Relaxed point defects in Mn3Ni9Ga3Al (Pm-3m)

Each is one defect in a periodic cell, named by the atoms that it adds and removes. Nearby atoms may have rearranged, and its site needn't be the most stable one. Unless it was free, the lattice is the bulk crystal's, which may come from another functional.

One interstitial H atom (Al2Ga6HMn6Ni18, net moment 30.1 μB), relaxed in r2SCAN with the lattice free:
33
Lattice="5.3841 5.3841 0.0004 0.0001 5.3835 6.5414 5.3841 -5.3841 -0.0006" pbc="T T T"
Ni 5.386 -5.326 0.012
Ga 5.386 -2.635 0
Ga 2.694 0.058 0
Ga 8.079 0.058 0
Ga 5.386 2.75 0
Ni 5.386 0.058 0.124
Ni 4.035 -1.293 1.635
Ni 6.737 -1.293 1.635
Ni 1.352 1.408 1.6
Ni 4.035 1.408 1.635
Ni 6.737 1.408 1.635
Ni 9.42 1.408 1.6
Ni 4.036 4.091 1.6
Ni 6.736 4.091 1.6
Ga 5.386 5.441 3.088
Ga 5.386 0.057 3.23
Mn 5.386 -2.635 3.259
Mn 2.694 0.057 3.259
Mn 8.079 0.057 3.259
Al 2.694 2.749 3.304
Mn 5.386 2.75 3.26
Al 8.078 2.749 3.304
Ni 4.073 1.37 4.91
Ni 6.699 1.37 4.91
Ni 1.315 4.128 4.91
Ni 4.076 4.131 4.909
Ni 6.697 4.131 4.909
Ni 9.457 4.128 4.91
Ni 4.076 6.752 4.909
Ni 6.697 6.752 4.909
H 5.386 5.441 5.114
Mn 2.694 2.749 6.502
Mn 8.078 2.749 6.501
